Relaxed structures: Fm-3m CrN(100) on F-43m GaAs(110)

4 cells of CrN(100) on 3 of GaAs(110), with [01-1] along [001]; the film is strained by +0.4% and −2.0% in the plane and +0.9% along its normal. The learned potential PET-MAD placed the film on the substrate, for up to three pairs of terminations. DFT then relaxed up to 6 Å on each side of the interface, with the rest of the substrate held and the rest of the film rigid, and the same atoms of each slab alone.

The strained slab of Fm-3m CrN(100) alone (88 Cr and 88 N atoms), relaxed in r2SCAN+rVV10:
176
Lattice="0 5.6497 0 -11.9848 0 0 0 0 34.56" pbc="T T F"
N -9.517 2.319 6.902
N -6.521 2.319 6.902
N -3.525 2.319 6.902
N -0.528 2.319 6.902
N -9.517 5.143 6.902
N -6.521 5.143 6.902
N -3.525 5.143 6.902
N -0.528 5.143 6.902
Cr -11.015 0.889 6.956
Cr -8.019 0.889 6.956
Cr -5.023 0.889 6.956
Cr -2.026 0.889 6.956
Cr -11.015 3.714 6.957
Cr -8.019 3.714 6.957
Cr -5.023 3.714 6.957
Cr -2.026 3.714 6.957
N -11.014 1.028 8.933
N -8.018 1.028 8.933
N -5.022 1.028 8.933
N -2.026 1.028 8.933
N -11.014 3.853 8.933
N -8.018 3.853 8.933
N -5.022 3.853 8.933
N -2.026 3.853 8.933
Cr -9.516 2.415 8.952
Cr -6.52 2.415 8.952
Cr -3.524 2.415 8.952
Cr -0.528 2.415 8.952
Cr -9.516 5.24 8.952
Cr -6.52 5.24 8.952
Cr -3.524 5.24 8.952
Cr -0.528 5.24 8.952
Cr -11.013 1.119 11.04
Cr -8.017 1.119 11.04
Cr -5.021 1.119 11.04
Cr -2.025 1.119 11.04
N -9.515 2.532 11.04
N -6.519 2.532 11.04
N -3.523 2.532 11.04
N -0.526 2.532 11.04
Cr -11.013 3.944 11.04
Cr -8.017 3.944 11.04
Cr -5.021 3.944 11.04
Cr -2.025 3.944 11.04
N -9.515 5.357 11.04
N -6.519 5.357 11.04
N -3.523 5.357 11.04
N -0.526 5.357 11.04
N -11.012 1.224 13.098
N -8.016 1.224 13.098
N -5.019 1.224 13.098
N -2.023 1.224 13.098
Cr -9.514 2.637 13.098
Cr -6.518 2.637 13.098
Cr -3.521 2.637 13.098
Cr -0.525 2.637 13.098
N -11.012 4.049 13.098
N -8.016 4.049 13.098
N -5.019 4.049 13.098
N -2.023 4.049 13.098
Cr -9.514 5.461 13.098
Cr -6.518 5.461 13.098
Cr -3.521 5.461 13.098
Cr -0.525 5.461 13.098
Cr -11.012 1.327 15.189
Cr -8.016 1.327 15.189
Cr -5.019 1.327 15.189
Cr -2.023 1.327 15.189
N -9.514 2.739 15.189
N -6.518 2.739 15.189
N -3.521 2.739 15.189
N -0.525 2.739 15.189
Cr -11.012 4.151 15.189
Cr -8.016 4.151 15.189
Cr -5.019 4.151 15.189
Cr -2.023 4.151 15.189
N -9.514 5.564 15.189
N -6.518 5.564 15.189
N -3.521 5.564 15.189
N -0.525 5.564 15.189
Cr -9.514 0.016 17.28
Cr -6.518 0.016 17.28
Cr -3.521 0.016 17.28
Cr -0.525 0.016 17.28
N -11.012 1.429 17.28
N -8.016 1.429 17.28
N -5.019 1.429 17.28
N -2.023 1.429 17.28
Cr -9.514 2.841 17.28
Cr -6.518 2.841 17.28
Cr -3.521 2.841 17.28
Cr -0.525 2.841 17.28
N -11.012 4.254 17.28
N -8.016 4.254 17.28
N -5.019 4.254 17.28
N -2.023 4.254 17.28
N -9.514 0.119 19.371
N -6.518 0.119 19.371
N -3.521 0.119 19.371
N -0.525 0.119 19.371
Cr -11.012 1.531 19.371
Cr -8.016 1.531 19.371
Cr -5.019 1.531 19.371
Cr -2.023 1.531 19.371
N -9.514 2.944 19.371
N -6.518 2.944 19.371
N -3.521 2.944 19.371
N -0.525 2.944 19.371
Cr -11.012 4.356 19.371
Cr -8.016 4.356 19.371
Cr -5.019 4.356 19.371
Cr -2.023 4.356 19.371
Cr -9.514 0.221 21.462
Cr -6.518 0.221 21.462
Cr -3.521 0.221 21.462
Cr -0.525 0.221 21.462
N -11.012 1.633 21.462
N -8.016 1.633 21.462
N -5.019 1.633 21.462
N -2.023 1.633 21.462
Cr -9.514 3.046 21.462
Cr -6.518 3.046 21.462
Cr -3.521 3.046 21.462
Cr -0.525 3.046 21.462
N -11.012 4.458 21.462
N -8.016 4.458 21.462
N -5.019 4.458 21.462
N -2.023 4.458 21.462
N -9.514 0.323 23.553
N -6.518 0.323 23.553
N -3.521 0.323 23.553
N -0.525 0.323 23.553
Cr -11.012 1.736 23.553
Cr -8.016 1.736 23.553
Cr -5.019 1.736 23.553
Cr -2.023 1.736 23.553
N -9.514 3.148 23.553
N -6.518 3.148 23.553
N -3.521 3.148 23.553
N -0.525 3.148 23.553
Cr -11.012 4.561 23.553
Cr -8.016 4.561 23.553
Cr -5.019 4.561 23.553
Cr -2.023 4.561 23.553
Cr -9.514 0.425 25.644
Cr -6.518 0.425 25.644
Cr -3.521 0.425 25.644
Cr -0.525 0.425 25.644
N -11.012 1.838 25.644
N -8.016 1.838 25.644
N -5.019 1.838 25.644
N -2.023 1.838 25.644
Cr -9.514 3.25 25.644
Cr -6.518 3.25 25.644
Cr -3.521 3.25 25.644
Cr -0.525 3.25 25.644
N -11.012 4.663 25.644
N -8.016 4.663 25.644
N -5.019 4.663 25.644
N -2.023 4.663 25.644
N -9.514 0.528 27.735
N -6.518 0.528 27.735
N -3.521 0.528 27.735
N -0.525 0.528 27.735
Cr -11.012 1.94 27.735
Cr -8.016 1.94 27.735
Cr -5.019 1.94 27.735
Cr -2.023 1.94 27.735
N -9.514 3.353 27.735
N -6.518 3.353 27.735
N -3.521 3.353 27.735
N -0.525 3.353 27.735
Cr -11.012 4.765 27.735
Cr -8.016 4.765 27.735
Cr -5.019 4.765 27.735
Cr -2.023 4.765 27.735
